Relaxed structures: C2/m Ni3Sn4(001) on Pn-3m SiC2N4(100)

5 cells of Ni3Sn4(001) on 3 of SiC2N4(100), with [1-10] along [010]; the film is strained by +3.9% and +3.8% in the plane and −2.8% along its normal. The learned potential PET-MAD placed the film on the substrate, for up to three pairs of terminations. DFT then relaxed up to 6 Å on each side of the interface, with the rest of the substrate held and the rest of the film rigid, and the same atoms of each slab alone.

The interface (36 C, 72 N, 45 Ni, 18 Si and 60 Sn atoms), relaxed in r2SCAN+rVV10:
231
Lattice="6.6394 0 0 0 19.9182 0 0 0 46.08" pbc="T T F"
N 6.25 0.354 6.645
N 6.25 6.994 6.645
N 6.25 13.633 6.645
C 5.962 1.147 7.456
C 5.962 7.786 7.456
C 5.962 14.426 7.456
N 5.722 2.094 8.325
N 5.722 8.734 8.325
N 5.722 15.373 8.325
Si 4.474 2.384 9.275
Si 4.474 9.023 9.275
Si 4.474 15.663 9.275
N 3.151 1.415 9.506
N 3.151 8.054 9.506
N 3.151 14.694 9.506
C 2.099 1.264 10.098
N 4.364 3.817 10.134
C 2.099 7.904 10.098
N 4.364 10.457 10.134
C 2.099 14.543 10.098
N 4.364 17.096 10.134
C 5.108 4.778 10.279
C 5.108 11.418 10.279
C 5.108 18.057 10.279
N 5.747 5.762 10.463
N 5.747 12.401 10.463
N 5.747 19.041 10.463
N 1.057 1.089 10.654
N 1.057 7.728 10.654
N 1.057 14.368 10.654
Si 0.055 0.045 11.535
Si 0.055 6.684 11.535
Si 0.055 13.323 11.535
N 5.674 0.966 12.464
N 0.966 5.673 12.464
N 5.674 7.605 12.464
N 0.966 12.313 12.464
N 5.674 14.245 12.464
N 0.966 18.952 12.464
C 4.98 1.66 13.158
C 1.66 4.98 13.158
C 4.98 8.299 13.158
C 1.66 11.619 13.158
C 4.98 14.939 13.158
C 1.66 18.258 13.158
N 4.286 2.354 13.852
N 2.354 4.286 13.852
N 4.286 8.993 13.852
N 2.354 10.925 13.852
N 4.286 15.633 13.852
N 2.354 17.564 13.852
Si 3.32 3.32 14.818
Si 3.32 9.959 14.818
Si 3.32 16.599 14.818
N 2.354 2.354 15.784
N 4.286 4.286 15.784
N 2.354 8.993 15.784
N 4.286 10.925 15.784
N 2.354 15.633 15.784
N 4.286 17.564 15.784
C 1.66 1.66 16.478
C 4.98 4.98 16.478
C 1.66 8.299 16.478
C 4.98 11.619 16.478
C 1.66 14.939 16.478
C 4.98 18.258 16.478
N 0.966 0.966 17.172
N 5.674 5.673 17.172
N 0.966 7.605 17.172
N 5.674 12.313 17.172
N 0.966 14.245 17.172
N 5.674 18.952 17.172
Si 0 0 18.137
Si 0 6.639 18.137
Si 0 13.279 18.137
N 5.674 0.966 19.103
N 0.966 5.673 19.103
N 5.674 7.605 19.103
N 0.966 12.313 19.103
N 5.674 14.245 19.103
N 0.966 18.952 19.103
C 4.98 1.66 19.797
C 1.66 4.98 19.797
C 4.98 8.299 19.797
C 1.66 11.619 19.797
C 4.98 14.939 19.797
C 1.66 18.258 19.797
N 4.286 2.354 20.491
N 2.354 4.286 20.491
N 4.286 8.993 20.491
N 2.354 10.925 20.491
N 4.286 15.633 20.491
N 2.354 17.564 20.491
Si 3.431 3.429 21.442
Si 3.438 10.072 21.434
Si 3.353 16.64 21.47
N 4.55 4.457 22.138
N 4.553 11.083 22.166
N 4.309 17.711 22.383
N 2.515 9.161 22.509
N 2.437 15.705 22.519
N 2.545 2.595 22.621
C 5.33 5.213 22.635
C 1.422 2.208 22.832
C 5.424 11.484 22.899
C 4.593 18.781 22.86
N 0.286 1.839 23.064
N 6.095 6.029 23.096
C 1.672 14.998 23.122
C 1.737 8.632 23.239
N 4.878 19.858 23.36
N 6.286 11.899 23.626
N 0.873 14.328 23.742
N 2.098 5.534 23.813
N 0.944 8.114 24.018
N 2.412 12.078 23.995
Si 6.309 0.592 24.057
N 0.829 19.265 24.091
Si 0.693 6.416 24.169
Si 0.863 12.761 24.459
C 2.982 5.128 24.582
C 2.838 11.094 24.592
C 1.042 18.199 24.68
N 3.213 10.139 25.246
N 3.861 4.707 25.272
N 1.314 17.177 25.252
Sn 5.768 1.765 26.468
Ni 4.896 4.254 26.692
Sn 0.245 5.999 26.709
Ni 0.802 12.51 26.711
Ni 2.197 16.397 26.68
Ni 6.208 8.565 26.835
Sn 1.714 10.008 26.839
Sn 2.964 13.902 26.82
Sn 4.326 17.933 26.763
Ni 3.536 0.442 26.858
Sn 2.524 2.797 27.176
Sn 3.978 7.253 27.213
Sn 5.225 11.023 27.192
Sn 6.485 14.875 27.227
Sn 1.335 19.181 27.371
Ni 0.269 3.724 28.048
Ni 4.237 15.749 28.135
Ni 1.657 7.74 28.158
Ni 5.651 19.684 28.21
Ni 2.959 11.776 28.276
Sn 4.563 4.561 29.126
Sn 5.992 8.55 29.25
Sn 0.602 12.526 29.209
Sn 1.898 16.509 29.15
Sn 3.418 0.594 29.298
Sn 0.151 1.635 29.683
Sn 1.442 5.578 29.651
Sn 2.817 9.572 29.74
Sn 5.425 17.541 29.729
Ni 2.392 3.107 29.828
Ni 3.72 7.034 29.846
Sn 4.128 13.6 29.756
Ni 5.049 11.066 29.888
Ni 6.358 15.052 29.88
Ni 1.077 18.993 29.925
Ni 2.162 0.958 31.461
Ni 3.49 4.941 31.461
Ni 4.818 8.925 31.461
Ni 6.146 12.909 31.461
Ni 0.834 16.892 31.461
Sn 4.472 2.397 31.576
Sn 5.8 6.38 31.576
Sn 0.489 10.364 31.576
Sn 1.817 14.348 31.576
Sn 3.144 18.331 31.576
Sn 1.28 3.454 32.185
Sn 2.608 7.437 32.185
Sn 3.936 11.421 32.185
Sn 5.264 15.405 32.185
Sn 6.592 19.388 32.185
Ni 4.296 0.225 33.112
Ni 5.624 4.208 33.112
Ni 0.313 8.192 33.112
Ni 1.641 12.176 33.112
Ni 2.968 16.159 33.112
Sn 2.001 0.971 34.032
Sn 3.329 4.954 34.032
Sn 4.657 8.938 34.032
Sn 5.985 12.921 34.032
Sn 0.673 16.905 34.032
Sn 5.447 2.029 34.644
Sn 0.136 6.013 34.644
Sn 1.464 9.997 34.644
Sn 2.791 13.98 34.644
Sn 4.119 17.964 34.644
Ni 1.12 3.469 34.755
Ni 2.448 7.453 34.755
Ni 3.776 11.437 34.755
Ni 5.104 15.42 34.755
Ni 6.432 19.404 34.755
Ni 0.868 1.346 36.34
Ni 2.195 5.33 36.34
Ni 3.523 9.314 36.34
Ni 4.851 13.297 36.34
Ni 6.179 17.281 36.34
Sn 3.12 2.811 36.517
Sn 4.448 6.794 36.517
Sn 5.776 10.778 36.517
Sn 0.464 14.762 36.517
Sn 1.792 18.745 36.517
Sn 6.615 3.855 36.993
Sn 1.303 7.839 36.993
Sn 2.631 11.822 36.993
Sn 3.959 15.806 36.993
Sn 5.287 19.79 36.993
Ni 2.935 0.66 38.053
Ni 4.263 4.643 38.053
Ni 5.591 8.627 38.053
Ni 0.279 12.611 38.053
Ni 1.607 16.594 38.053
Sn 0.657 1.415 39.029
Sn 1.985 5.398 39.029
Sn 3.313 9.382 39.029
Sn 4.641 13.365 39.029
Sn 5.969 17.349 39.029
Sn 4.279 2.423 39.44
Ni 6.403 3.929 39.401
Sn 5.607 6.406 39.44
Ni 1.091 7.912 39.401
Sn 0.296 10.39 39.44
Ni 2.419 11.896 39.401
Sn 1.624 14.374 39.44
Ni 3.747 15.88 39.401
Sn 2.952 18.357 39.44
Ni 5.075 19.863 39.401

The strained slab of C2/m Ni3Sn4(001) alone (45 Ni and 60 Sn atoms), relaxed in r2SCAN+rVV10:
105
Lattice="6.6394 0 0 0 19.9182 0 0 0 25.92" pbc="T T F"
Sn 5.657 2.01 6.63
Sn 0.346 5.994 6.63
Sn 1.675 9.977 6.63
Sn 3.002 13.961 6.63
Sn 4.33 17.945 6.63
Ni 3.545 0.5 6.667
Ni 4.872 4.484 6.667
Ni 6.201 8.467 6.667
Ni 0.889 12.451 6.667
Ni 2.217 16.435 6.667
Sn 2.635 3.02 7.053
Sn 3.963 7.003 7.053
Sn 5.291 10.987 7.053
Sn 6.619 14.971 7.053
Sn 1.307 18.954 7.053
Ni 0.346 3.783 8.028
Ni 1.674 7.766 8.028
Ni 3.002 11.75 8.028
Ni 4.33 15.734 8.029
Ni 5.658 19.717 8.028
Sn 3.316 0.581 9.071
Sn 4.644 4.564 9.071
Sn 5.972 8.548 9.071
Sn 0.661 12.532 9.071
Sn 1.989 16.515 9.071
Sn 0.157 1.632 9.56
Sn 1.485 5.615 9.56
Sn 2.813 9.599 9.56
Sn 4.141 13.583 9.56
Sn 5.469 17.566 9.56
Ni 2.411 3.095 9.711
Ni 3.739 7.079 9.711
Ni 5.067 11.062 9.711
Ni 6.395 15.046 9.711
Ni 1.084 19.03 9.711
Ni 2.174 0.97 11.313
Ni 3.502 4.954 11.313
Ni 4.829 8.937 11.313
Ni 6.157 12.921 11.313
Ni 0.846 16.904 11.313
Sn 4.484 2.409 11.428
Sn 5.812 6.393 11.428
Sn 0.5 10.376 11.428
Sn 1.828 14.36 11.428
Sn 3.156 18.343 11.428
Sn 1.292 3.466 12.038
Sn 2.62 7.449 12.038
Sn 3.948 11.433 12.038
Sn 5.276 15.417 12.038
Sn 6.603 19.4 12.038
Ni 4.308 0.237 12.964
Ni 5.636 4.22 12.964
Ni 0.324 8.204 12.964
Ni 1.652 12.188 12.964
Ni 2.98 16.171 12.964
Sn 2.013 0.983 13.884
Sn 3.341 4.966 13.884
Sn 4.669 8.95 13.884
Sn 5.997 12.934 13.884
Sn 0.685 16.917 13.884
Sn 5.459 2.041 14.496
Sn 0.147 6.025 14.496
Sn 1.475 10.009 14.496
Sn 2.803 13.992 14.496
Sn 4.131 17.976 14.496
Ni 1.132 3.481 14.607
Ni 2.46 7.465 14.607
Ni 3.788 11.449 14.607
Ni 5.115 15.432 14.607
Ni 6.443 19.416 14.607
Ni 0.879 1.358 16.192
Ni 2.207 5.342 16.192
Ni 3.535 9.326 16.192
Ni 4.863 13.309 16.192
Ni 6.191 17.293 16.192
Sn 3.131 2.823 16.369
Sn 4.459 6.806 16.369
Sn 5.787 10.79 16.369
Sn 0.476 14.774 16.369
Sn 1.804 18.757 16.369
Sn 6.627 3.867 16.845
Sn 1.315 7.851 16.845
Sn 2.643 11.835 16.845
Sn 3.971 15.818 16.845
Sn 5.299 19.802 16.845
Ni 2.946 0.672 17.905
Ni 4.274 4.655 17.905
Ni 5.602 8.639 17.905
Ni 0.291 12.623 17.905
Ni 1.619 16.606 17.905
Sn 0.669 1.427 18.881
Sn 1.996 5.41 18.881
Sn 3.324 9.394 18.881
Sn 4.652 13.378 18.881
Sn 5.98 17.361 18.881
Sn 4.291 2.435 19.291
Ni 6.415 3.941 19.253
Sn 5.619 6.418 19.291
Ni 1.103 7.925 19.253
Sn 0.307 10.402 19.291
Ni 2.431 11.908 19.253
Sn 1.635 14.386 19.291
Ni 3.759 15.892 19.253
Sn 2.963 18.369 19.291
Ni 5.087 19.875 19.253
